Relaxed structures: amorphous SiO2/HfO2 with an oxide layer of 75% Dy and 25% Te

Each slab has the added oxide between SiO2 below and HfO2 above. Learned potentials melted, quenched and relaxed it. DFT then relaxed only its middle, for up to 12 steps.

A slab (Dy6Hf24O109Si24Te2), relaxed in r2SCAN:
165
Lattice="10.5 0 0 0 10.5 0 0 0 30" pbc="T T F"
O 8.393 4.509 5.334
O 8.244 7.063 5.324
O 7.973 9.884 5.408
O 0.347 5.81 5.545
O 7.394 2.097 5.676
O 5.726 4.216 5.809
O 3.001 4.612 5.838
Si 9.213 5.822 5.86
O 9.852 1.128 6.012
Si 7.237 3.66 6.112
Si 8.248 0.815 6.184
Si 8.273 8.459 6.165
O 0.649 3.451 6.255
Si 1.443 4.853 6.348
O 4.195 2.248 6.445
Si 4.308 3.884 6.532
O 9.821 8.393 6.602
Si 0.405 1.994 6.892
O 1.873 1.411 7.143
O 1.326 9.439 7.412
Si 3.43 1.327 7.533
O 9.158 5.789 7.487
O 7.431 8.527 7.581
O 3.8 10.243 7.637
O 7.784 0.582 7.738
O 7.485 3.846 7.725
O 1.698 5.361 7.879
Si 0.031 8.687 8.005
O 4.382 4.26 8.136
O 3.086 7.684 8.199
O 10.147 2.132 8.288
Si 2.68 9.255 8.26
Si 8.338 4.94 8.583
Si 7.905 9.722 8.619
Si 1.965 6.646 8.818
O 0.535 7.417 8.875
O 9.495 9.501 8.949
O 3.798 1.893 9.005
Si 4.474 3.274 9.412
O 9.486 4.288 9.558
O 7.354 5.718 9.631
Si 9.817 2.709 9.748
O 6.011 2.997 9.755
O 2.337 9.582 9.801
O 7.028 9.884 9.935
O 2.579 6.21 10.243
O 8.455 2.063 10.329
O 3.654 3.86 10.657
O 0.477 2.492 10.85
O 4.614 10.29 10.819
Si 7.045 2.591 10.913
Si 3.608 5.39 11.189
Si 6.793 5.567 11.175
O 5.181 5.852 11.171
Si 3.087 9.954 11.181
Si 6.167 10.314 11.26
O 2.317 0.75 11.739
O 7.244 4.017 11.716
O 6.459 1.366 11.752
Si 1.204 1.814 12.147
O 7.571 6.429 12.269
O 3.015 8.792 12.295
O 6.498 9.386 12.472
O 2.947 5.404 12.652
O 2.005 2.948 12.947
O 0.06 1.145 13.096
Dy 9.163 5.008 13.373
Si 2.214 4.375 13.684
Dy 7.663 8.185 13.739
O 0.772 4.836 14.22
O 9.409 6.934 14.165
Hf 3.257 8.796 14.242
Si 10.447 0.254 14.471
O 9.146 9.799 14.511
O 5.095 8.009 14.635
O 1.379 9.972 14.723
O 3.314 4.129 14.879
O 8.577 3.994 15.018
O 3.815 0.171 15.075
O 2.352 7.388 15.111
Te 5.119 1.493 15.523
Dy 0.333 7.263 15.696
O 10.353 1.223 15.816
O 7.269 8.22 15.923
O 6.692 0.683 15.976
Si 5.7 7.816 16.138
Dy 9.946 3.466 16.46
Dy 1.983 0.717 16.613
O 1.785 2.92 16.65
Te 2.819 4.519 16.733
Dy 8.37 9.952 16.733
O 5.607 6.337 16.779
O 0.226 5.515 17.009
O 10.426 9.033 17.03
O 4.945 8.825 17.175
O 4.323 1.386 17.25
O 4.486 3.894 17.371
O 6.838 3.6 18.367
Hf 5.703 5.339 18.492
O 1.698 0.137 18.717
O 9.085 0.28 18.711
O 9.631 3.788 18.69
O 7.448 8.624 18.733
Hf 5.387 2.335 18.876
O 2.049 4.365 18.915
O 1.765 7.316 18.852
Hf 0.399 5.626 19.009
Hf 0.094 9.238 18.99
O 6.053 0.379 19.085
O 9.772 7.352 19.117
Hf 5.484 8.904 19.077
O 7.449 5.745 19.446
O 4.7 6.965 19.5
O 4.699 4.179 19.893
O 3.808 1.88 20.117
Hf 8.335 3.95 20.118
Hf 7.712 0.207 20.261
Hf 8.166 7.457 20.345
O 3.866 9.364 20.255
O 7.203 2.172 20.433
Hf 2.928 7.504 20.383
Hf 2.498 0.385 20.547
Hf 2.761 3.692 20.625
O 9.27 9.354 20.679
O 9.905 5.262 20.786
O 1.333 9.126 20.844
O 1.437 2.038 21.085
O 6.611 8.909 21.055
O 2.102 5.801 21.183
O 7.276 6.358 21.873
O 9.586 7.417 22.08
O 9.044 3.262 22.162
O 3.958 3.821 22.339
O 6.589 0.44 22.448
Hf 10.383 9.351 22.413
O 3.976 0.442 22.498
O 9.296 0.544 22.476
O 6.487 3.887 22.457
O 4.026 7.291 22.463
O 1.204 3.914 22.681
Hf 0.535 5.91 22.664
Hf 5.466 2.168 22.834
Hf 0.134 2.112 22.941
Hf 5.572 5.701 22.864
O 1.276 0.255 23.006
O 1.298 7.859 23.212
Hf 5.373 9.381 23.177
Hf 8.147 7.123 23.536
O 6.171 7.649 23.666
Hf 8.058 3.815 23.86
O 9.451 5.547 23.872
Hf 7.926 0.501 24.012
Hf 2.752 3.917 23.984
O 8.886 9.022 23.975
Hf 2.852 0.637 24.145
Hf 2.992 7.264 24.121
O 6.82 2.254 24.343
O 4.099 2.238 24.375
O 4.177 5.529 24.383
O 7.021 5.489 24.362
O 1.723 5.672 24.425
O 1.621 2.247 24.547
O 9.295 2.171 24.494
O 3.553 9.219 24.57
O 6.31 10.058 24.752

A slab (Dy6Hf24O109Si24Te2), relaxed in r2SCAN:
165
Lattice="10.5 0 0 0 10.5 0 0 0 29" pbc="T T F"
O 4.413 2.258 5.151
O 3.94 5.146 5.202
O 2.058 3.404 5.34
O 4.41 7.723 5.456
O 5.436 10.142 5.543
O 2.868 0.084 5.612
O 1.858 6.798 5.611
Si 3.628 3.621 5.685
O 9.622 7.086 5.66
O 0.536 1.276 5.849
O 7.02 7.79 5.817
Si 4.308 0.776 5.9
Si 3.434 6.524 5.937
O 0.703 9.109 6.03
Si 5.616 8.594 6.107
O 10.113 3.799 6.181
Si 0.883 2.815 6.269
O 7.891 5.193 6.29
Si 0.564 7.515 6.287
Si 1.424 10.497 6.349
Si 8.194 6.815 6.411
O 8.135 2.381 7.002
Si 8.693 3.921 6.954
O 3.928 3.719 7.274
O 4.317 1.161 7.492
O 3.536 6.479 7.547
O 5.439 8.671 7.723
O 1.507 2.741 7.786
O 0.491 7.145 7.884
O 1.609 0.13 7.971
O 6.822 0.281 8.02
O 8.406 7.182 7.991
Si 4.563 2.6 8.229
Si 7.302 1.797 8.286
O 6.127 2.892 8.326
O 8.848 4.271 8.515
Si 1.221 1.483 8.773
Si 9.74 7.282 8.93
Si 6.03 9.64 8.874
O 10.135 1.289 9.028
Si 3.417 6.034 9.118
O 2.365 4.753 9.433
O 4.841 5.6 9.678
O 9.707 8.69 9.704
O 7.775 1.964 9.808
O 4.112 2.794 9.758
O 2.793 7.338 9.904
O 4.853 10.151 9.896
O 9.944 6.041 10.007
O 7.175 9.177 9.952
Si 9.131 4.611 10.083
O 1.81 2.031 10.169
Si 9.285 1.696 10.342
Si 2.666 3.422 10.312
O 9.785 3.212 10.767
Dy 5.902 4.09 10.752
Si 8.608 9.26 10.793
O 7.814 4.915 10.894
O 9.126 0.32 11.204
Si 2.603 7.665 11.479
Si 4.566 10.168 11.497
O 2.901 3.815 11.834
O 3.606 8.942 11.924
O 3.852 1.059 12.047
O 1.205 8.19 12.025
O 8.544 8.325 12.069
O 6.257 2.52 12.345
O 3.191 6.409 12.32
O 5.821 10.392 12.547
O 5.644 5.126 12.66
Si 2.454 5.042 12.864
O 0.884 5.28 12.884
Te 6.323 6.886 12.931
Si 5.234 1.434 12.966
Dy 9.949 6.955 13.134
O 7.833 6.058 13.655
Dy 1.805 9.901 13.661
O 1.357 1.525 13.929
Dy 6.703 3.855 14.221
O 3.214 4.595 14.236
O 4.892 2 14.424
Te 10.108 2.342 14.402
O 0.229 8.648 14.428
O 5.383 7.074 14.527
O 8.588 3.693 15.27
Dy 2.879 2.483 15.446
O 10.069 6.136 15.378
O 2.669 7.241 15.43
O 9.523 0.964 15.498
O 2.724 10.29 15.545
Hf 4.109 5.908 15.629
O 0.601 3.359 15.663
Hf 0.85 7.545 15.947
O 5.792 4.644 15.987
Hf 9.561 4.684 16.737
O 3.115 4.404 16.757
O 0.815 8.988 17.344
O 3.726 1.615 17.361
O 7.658 8.78 17.412
Dy 9.524 10.404 17.436
Hf 2.723 10.285 17.503
O 1.037 1.029 17.601
O 8.128 6.108 17.575
O 4.665 6.49 17.576
O 0.797 6.406 17.71
O 4.87 9.527 17.682
O 7.299 0.657 17.807
O 8.082 3.638 17.917
Hf 6.416 5.077 17.875
Si 6.466 9.724 18.044
O 0.376 3.877 18.24
Hf 2.124 4.965 18.316
O 5.795 3.496 18.955
O 2.722 8.734 18.963
Hf 8.069 7.533 19.138
Hf 4.495 7.779 19.15
Hf 0.934 2.169 19.189
Hf 4.261 2.196 19.199
Hf 7.555 2.179 19.151
Hf 0.774 7.812 19.224
O 9.601 8.925 19.246
O 9.505 1.382 19.439
O 2.64 3.442 19.461
O 6.336 8.862 19.476
O 6.237 6.292 19.595
O 2.62 0.903 19.672
O 5.909 1.067 19.748
O 2.682 6.333 19.679
O 9.696 6.423 19.758
O 0.855 2.245 21.317
O 4.356 2.243 21.315
O 7.857 2.243 21.315
O 0.855 7.496 21.325
O 4.354 7.494 21.319
O 7.86 7.492 21.322
O 0.857 4.97 21.517
O 4.356 4.969 21.515
O 7.859 4.968 21.515
O 0.858 10.218 21.514
O 4.358 10.217 21.512
O 7.861 10.216 21.514
Hf 2.608 0.832 21.8
Hf 6.11 0.831 21.799
Hf 9.609 0.832 21.801
Hf 2.607 6.084 21.808
Hf 6.108 6.081 21.806
Hf 9.608 6.084 21.809
Hf 0.857 3.496 22.903
Hf 4.357 3.494 22.901
Hf 7.858 3.494 22.901
Hf 0.858 8.748 22.907
Hf 4.358 8.747 22.903
Hf 7.86 8.746 22.905
O 2.61 2.201 23.27
O 6.107 2.202 23.269
O 9.605 2.2 23.274
O 2.606 4.642 23.331
O 6.107 4.642 23.328
O 9.607 4.641 23.331
O 2.613 7.453 23.279
O 6.105 7.453 23.274
O 9.606 7.451 23.283
O 2.607 9.894 23.327
O 6.109 9.894 23.326
O 9.61 9.893 23.33

A slab (Dy6Hf24O109Si24Te2), relaxed in r2SCAN:
165
Lattice="10.5 0 0 0 10.5 0 0 0 30" pbc="T T F"
O 0.461 9.756 5.468
O 0.655 1.933 5.574
O 9.621 7.134 5.663
O 3.019 0.403 5.901
O 9.746 4.379 5.967
Si 1.363 0.512 6.077
Si 9.87 8.713 6.162
O 8.379 9.39 6.152
Si 10.28 2.947 6.558
Si 9.252 5.818 6.611
O 5.738 10.232 6.581
O 7.651 5.815 7.017
O 3.642 8.702 7.019
Si 4.124 10.233 6.958
O 8.962 2.128 7.096
O 4.944 6.432 7.095
Si 7.14 9.61 7.209
O 2.16 6.698 7.558
O 0.056 8.493 7.615
O 1.25 0.537 7.694
Si 3.674 7.267 7.73
Si 6.43 6.566 7.809
O 0.745 3.134 7.874
O 6.796 8.162 7.872
O 10.139 5.967 7.968
Si 0.728 7.141 8.21
O 7.773 0.113 8.322
O 4.055 0.388 8.452
Si 8.644 1.46 8.548
Si 0.999 1.764 8.731
O 6.143 5.999 9.331
O 3.961 7.389 9.325
O 10.057 1.316 9.374
O 7.747 2.508 9.446
O 2.256 1.868 9.717
O 0.882 7.116 9.84
Si 3.393 0.707 9.874
O 3.904 4.797 9.875
Si 4.749 6.167 10.082
O 1.28 4.388 10.365
O 2.616 9.905 10.479
O 4.483 1.2 10.927
Si 7.568 3.185 10.927
Si 0.941 5.92 10.948
Si 2.796 4.465 11.008
O 8.159 4.694 10.993
O 6.021 3.216 11.406
O 8.19 7.365 11.508
O 5.028 6.427 11.623
O 2.398 5.917 11.755
O 8.385 2.251 11.97
Si 4.767 2.399 12.011
O 3.41 3.356 11.998
O 10.263 5.909 12.01
Si 2.444 9.432 11.993
O 8.067 10.13 11.962
Si 8.609 5.846 12.071
Si 7.735 8.601 12.438
O 0.955 8.894 12.432
O 3.678 8.602 12.537
O 6.153 8.51 12.673
Si 8.614 0.918 12.779
Si 4.878 7.516 12.808
O 10.228 0.783 13.002
O 2.333 0.201 13.135
O 4.974 1.738 13.431
Si 0.744 10.152 13.506
O 8.12 5.613 13.576
O 8.485 8.533 13.899
O 4.568 6.892 14.229
O 7.944 1.015 14.256
Dy 4.141 0.17 14.613
Te 2.481 5.153 14.886
O 3.888 3.984 15.079
O 0.674 9.884 15.057
O 5.881 9.415 15.164
O 1.172 3.902 15.385
O 7.623 3.339 15.599
Te 7.712 9.233 15.578
Si 7.959 1.782 15.759
Dy 8.245 5.499 15.758
Dy 1.026 1.882 16.086
O 3.144 1.283 16.18
O 7.226 7.501 16.159
Dy 4.951 7.517 16.259
O 3.264 9.117 16.307
O 9.396 1.352 16.396
O 6.615 1.182 16.505
Dy 5.321 3.317 16.5
O 2.813 6.248 16.472
Dy 1.182 8.156 16.485
O 10.085 6.517 16.628
O 6.176 5.379 16.703
Hf 3.294 0.042 17.88
O 1.117 9.936 17.909
O 5.094 9.593 18.094
O 0.958 2.041 18.215
O 8.349 4.672 18.218
O 4.708 1.669 18.34
O 4.42 4.321 18.275
O 8.227 9.871 18.286
O 1.24 4.721 18.423
O 4.744 6.974 18.46
O 1.346 7.296 18.486
Hf 9.879 0.693 18.648
O 8.167 1.901 18.588
Hf 10.02 5.915 18.649
O 8.174 7.095 18.609
Hf 6.518 0.597 18.703
Hf 6.571 5.804 18.707
Hf 2.951 5.759 18.785
O 3.059 9.62 19.726
Hf 4.557 3.056 19.932
Hf 1.222 3.244 19.917
Hf 8.264 3.335 19.947
Hf 4.81 8.45 19.931
Hf 8.259 8.551 19.941
O 6.441 4.321 20.005
Hf 1.272 8.624 19.975
O 10.04 9.711 20.066
O 9.97 4.414 20.169
O 6.498 9.652 20.188
O 2.947 4.423 20.289
O 6.352 1.829 20.381
O 2.889 1.905 20.363
O 10.006 1.863 20.364
O 3.011 7.145 20.396
O 6.416 7.112 20.401
O 10.052 7.183 20.352
O 1.215 3.032 22.049
O 4.712 3.034 22.046
O 8.214 3.035 22.046
O 1.218 8.285 22.042
O 4.715 8.284 22.044
O 8.218 8.285 22.043
O 1.214 0.506 22.242
O 4.714 0.507 22.239
O 8.217 0.509 22.24
O 1.212 5.757 22.243
O 4.715 5.757 22.241
O 8.213 5.757 22.241
Hf 2.964 1.621 22.53
Hf 6.465 1.621 22.528
Hf 9.966 1.622 22.531
Hf 2.964 6.871 22.526
Hf 6.465 6.872 22.527
Hf 9.962 6.871 22.529
Hf 1.213 4.285 23.632
Hf 4.714 4.284 23.631
Hf 8.212 4.285 23.631
Hf 1.215 9.532 23.63
Hf 4.714 9.535 23.628
Hf 8.216 9.536 23.628
O 2.965 2.989 24.003
O 6.464 2.988 24.001
O 9.966 2.99 24.003
O 2.964 8.239 23.997
O 6.467 8.241 23.998
O 9.965 8.24 23.999
O 2.965 0.18 24.056
O 6.464 0.181 24.053
O 9.964 0.181 24.058
O 2.964 5.43 24.054
O 6.464 5.431 24.055
O 9.961 5.431 24.057

A slab (Dy6Hf24O109Si24Te2), relaxed in r2SCAN:
165
Lattice="10.5 0 0 0 10.5 0 0 0 30" pbc="T T F"
O 3.448 8.718 5.428
O 0.634 7.739 5.582
O 6.03 9.548 5.558
O 8.596 8.468 5.916
O 4.009 0.845 6.024
Si 4.506 9.771 6.139
O 7.993 0.663 6.189
Si 2.166 7.961 6.154
O 9.42 3.087 6.308
Si 7.485 9.611 6.33
O 9.349 5.873 6.399
O 2.666 6.396 6.38
O 3.148 3.468 6.491
Si 9.773 7.464 6.472
O 10.472 0.589 6.574
Si 9.185 1.55 6.867
Si 3.411 1.947 7.087
Si 9.834 4.478 7.113
Si 2.521 4.906 7.088
O 0.948 4.583 7.262
O 1.863 9.152 7.268
Si 1.078 0.036 7.629
O 2.069 1.305 7.745
O 4.611 9.432 7.737
O 7.209 9.273 7.893
O 10.144 7.732 8.049
O 4.399 2.02 8.384
O 3.348 5.159 8.445
O 8.902 1.745 8.467
O 9.188 4.302 8.601
Si 5.838 8.989 8.691
O 0.243 10.16 8.969
O 5.655 7.423 9.08
Si 9.856 8.803 9.275
O 8.7 9.859 9.77
Si 8.964 0.975 9.933
Si 4.211 2.336 9.977
Si 3.291 5.133 10.027
O 5.993 9.896 10.015
Si 9.222 3.667 10.106
O 9.958 2.214 10.438
O 4.196 3.886 10.44
O 1.758 4.987 10.42
O 2.845 1.704 10.586
O 7.67 3.57 10.635
O 9.877 7.827 10.557
O 5.55 1.865 10.688
O 3.865 6.438 10.717
Si 5.381 6.978 10.709
O 7.853 1.066 11.157
O 9.937 4.625 11.185
Si 6.885 2.349 11.414
O 6.45 6.057 11.411
Si 6.3 9.559 11.576
O 5.175 8.314 11.701
Si 0.958 4.64 11.76
O 2.349 9.148 11.825
O 7.691 8.827 11.942
Si 9.148 8.17 11.982
Si 2.22 1.805 12.107
O 0.932 0.819 12.258
O 1.596 3.295 12.406
Si 1.158 9.769 12.721
O 5.693 10.487 12.728
O 9 6.769 12.798
O 10.163 9.136 12.764
O 6.654 2.838 12.925
O 1.044 5.846 12.854
O 3.377 1.33 13.134
Dy 7.365 4.993 13.086
Hf 3.852 9.414 13.2
Si 10.189 6.046 13.752
O 9.551 4.547 13.856
O 1.836 9.674 14.179
Dy 5.131 1.752 14.442
O 4.408 3.906 14.485
O 4.11 7.899 14.464
O 10.303 6.941 15.046
O 4.476 10.221 15.043
O 7.214 5.614 15.135
Te 3.384 5.156 15.393
Dy 10.214 3.169 15.463
O 1.795 4.104 15.525
O 7.97 2.678 15.66
Si 4.2 8.805 15.864
O 0.896 1.45 16.088
Dy 0.946 9.753 16.248
Dy 8.518 7.048 16.301
O 4.591 1.768 16.694
O 9.325 4.89 16.674
O 2.83 8.862 16.697
Te 7.488 4.082 16.791
O 5.344 8.375 16.9
O 9.572 8.807 17.011
Dy 2.515 2.559 17.062
O 3.898 4.526 17.108
O 8.498 3.417 18.395
O 0.943 3.55 18.431
O 8.746 6.649 18.51
Hf 5.056 1.351 18.61
O 0.92 9.852 18.553
O 6.316 10.239 18.622
O 5.966 3.248 18.738
O 6.117 6.517 18.686
O 0.765 6.634 18.711
O 3.631 6.73 18.724
Hf 9.968 4.94 18.917
Hf 10.103 8.318 18.905
Hf 4.766 8.461 18.917
Hf 4.744 5.02 19.032
O 3.73 10.357 19.03
O 3.375 2.483 19.112
O 8.527 8.612 20.123
O 8.485 1.427 20.226
Hf 7.412 3.131 20.221
Hf 1.9 3.233 20.229
Hf 2.194 6.683 20.196
Hf 7.392 6.688 20.196
Hf 2.046 10.069 20.181
Hf 7.394 10.316 20.293
O 3.232 4.867 20.356
O 8.547 4.925 20.408
O 3.256 8.405 20.441
O 6.002 8.379 20.614
O 1.167 1.397 20.683
O 5.931 1.438 20.662
O 0.677 4.912 20.667
O 6.002 4.967 20.709
O 0.752 8.408 20.69
O 1.92 3.183 22.344
O 7.17 3.173 22.345
O 1.922 6.672 22.339
O 7.171 6.675 22.342
O 1.922 10.175 22.343
O 7.173 10.169 22.345
O 4.645 3.173 22.538
O 9.893 3.178 22.536
O 4.647 6.673 22.535
O 9.896 6.675 22.532
O 4.646 10.172 22.535
O 9.898 10.178 22.538
Hf 0.51 1.429 22.828
Hf 5.761 1.422 22.829
Hf 0.513 4.927 22.826
Hf 5.761 4.924 22.828
Hf 0.513 8.424 22.823
Hf 5.765 8.422 22.828
Hf 3.176 3.174 23.927
Hf 8.427 3.175 23.928
Hf 3.177 6.672 23.924
Hf 8.43 6.673 23.926
Hf 3.178 10.171 23.926
Hf 8.428 10.173 23.927
O 1.884 1.43 24.297
O 7.133 1.424 24.298
O 1.885 4.93 24.301
O 7.136 4.927 24.298
O 1.886 8.424 24.295
O 7.137 8.425 24.302
O 9.578 8.423 24.348
O 4.324 1.421 24.351
O 9.574 1.426 24.354
O 4.327 4.923 24.352
O 9.577 4.925 24.351
O 4.326 8.422 24.352

A slab (Dy6Hf24O109Si24Te2), relaxed in r2SCAN:
165
Lattice="10.5 0 0 0 10.5 0 0 0 29" pbc="T T F"
O 0.962 0.732 5.105
O 6.463 9.793 5.052
O 8.982 10.395 5.113
O 3.79 0.089 5.333
O 8.366 7.775 5.29
O 9.45 2.54 5.354
O 7.145 3.904 5.433
Si 7.912 9.303 5.631
Si 9.97 1.032 5.713
O 9.337 5.275 5.663
O 4.889 5.607 5.736
O 4.597 8.189 5.78
Si 5.062 9.721 5.89
Si 2.286 0.317 5.97
O 4.737 3.018 5.976
Si 8.681 3.822 6.001
Si 5.747 4.28 6.168
Si 9.066 6.73 6.345
Si 4.341 6.861 6.641
O 0.046 7.358 6.675
O 1.889 9.407 6.681
O 2.49 1.681 6.843
O 2.732 6.909 6.986
Si 3.699 2.698 7.166
Si 1.471 7.931 7.239
O 9.979 0.842 7.329
O 7.829 9.237 7.265
O 5.452 10.163 7.429
O 8.748 3.639 7.62
O 8.011 6.479 7.604
O 3.157 4.156 7.706
O 6.177 4.528 7.718
O 5.326 6.929 7.95
O 0.675 4.201 8.345
Si 6.609 5.971 8.325
Si 6.807 9.943 8.319
O 4.516 2.015 8.384
O 7.655 0.803 8.678
Si 9.279 0.746 8.776
O 1.197 8.242 8.807
Si 9.753 3.617 8.878
Si 2.166 4.432 8.959
O 9.788 2.099 9.54
O 9.692 9.851 9.54
O 2.313 5.819 9.655
O 6.523 9.256 9.774
Si 4.248 2.694 9.907
O 6.79 5.968 9.886
Si 0.047 8.508 9.895
O 2.6 3.159 10.012
O 4.929 4.169 10.1
O 9.207 4.54 10.077
O 9.789 7.106 10.208
Si 5.427 5.575 10.691
O 4.475 6.81 10.892
Si 9.777 5.693 11.06
O 4.625 1.83 11.186
O 0.819 8.77 11.293
Si 6.737 9.34 11.41
Dy 2.472 6.774 11.559
O 0.692 5.205 11.677
O 1.255 0.941 11.847
O 7.61 0.115 11.886
O 7.266 7.904 11.937
O 6.165 5.338 12.144
Dy 1.846 3.372 12.345
O 8.782 5.844 12.324
O 5.341 9.617 12.277
Si 1.345 9.925 12.37
O 2.78 9.149 12.547
Si 7.348 6.462 12.656
O 3.161 5.095 12.823
Dy 9.516 1.075 12.905
Dy 5.796 1.475 12.987
Si 4.203 9.081 13.36
O 7.767 2.363 13.526
O 0.346 9.88 13.642
O 0.419 2.697 13.796
O 4.314 7.535 13.77
O 4.964 3.353 13.918
Hf 4.869 5.48 13.867
O 6.846 6.359 14.161
O 4.181 10.34 14.408
O 8.737 0.564 14.958
Si 7.981 2.012 15.139
O 9.347 7.54 15.303
O 6.446 1.893 15.7
O 2.964 2.284 15.704
O 1.128 4.941 15.745
Hf 0.581 3.114 15.802
O 4.894 5.071 15.81
O 8.986 3.032 15.876
Te 8.581 5.981 15.947
Dy 10.175 9.562 15.919
Hf 4.777 3.013 15.966
O 1.948 8.907 15.977
Hf 2.864 0.158 16.062
O 0.931 0.967 16.474
O 6.987 6.71 16.731
Dy 1.482 6.811 16.946
O 4.206 0.195 17.448
O 9.526 5.743 17.633
O 10.413 8.271 17.624
Hf 5.428 5.743 17.703
O 3.449 6.265 17.763
Te 6.745 8.819 17.832
O 0.147 3.206 17.927
O 5.018 3.639 17.898
O 9.208 0.319 18.011
O 5.268 7.754 18.302
Hf 0.398 1.302 18.509
O 7.177 4.855 18.754
O 7.912 7.959 18.951
O 2.107 0.617 19.097
Hf 9.064 4.063 19.117
O 6.441 10.228 19.144
O 1.541 7.181 19.26
Hf 9.909 7.55 19.361
Hf 3.979 0.328 19.47
O 7.477 2.426 19.516
Hf 3.466 7.165 19.654
Hf 8.249 0.502 19.762
Hf 5.875 3.616 19.761
O 4.772 5.524 20.003
O 9.841 2.009 20.099
O 9.81 5.534 20.146
O 4.725 2.031 20.174
O 4.12 9.002 20.175
O 9.767 9.352 20.208
O 3.245 0.326 21.819
O 8.498 0.331 21.805
O 3.246 3.815 21.826
O 8.498 3.827 21.805
O 3.248 7.313 21.819
O 8.5 7.325 21.803
O 0.523 0.327 22.015
O 5.769 0.327 22.003
O 0.524 3.826 22.018
O 5.771 3.825 22.009
O 0.526 7.328 22.01
O 5.772 7.324 21.999
Hf 4.651 2.075 22.305
Hf 9.908 2.078 22.297
Hf 4.653 5.574 22.304
Hf 9.909 5.578 22.293
Hf 4.655 9.074 22.296
Hf 9.91 9.077 22.294
Hf 1.991 0.323 23.406
Hf 7.239 0.328 23.388
Hf 1.989 3.822 23.41
Hf 7.242 3.828 23.39
Hf 1.99 7.323 23.404
Hf 7.242 7.327 23.385
O 0.839 2.075 23.834
O 3.282 2.068 23.783
O 6.09 2.077 23.824
O 8.529 2.081 23.762
O 0.838 5.578 23.83
O 3.281 5.572 23.778
O 6.091 5.581 23.824
O 8.53 5.581 23.757
O 0.84 9.075 23.831
O 3.282 9.069 23.767
O 6.091 9.077 23.818
O 8.53 9.078 23.755
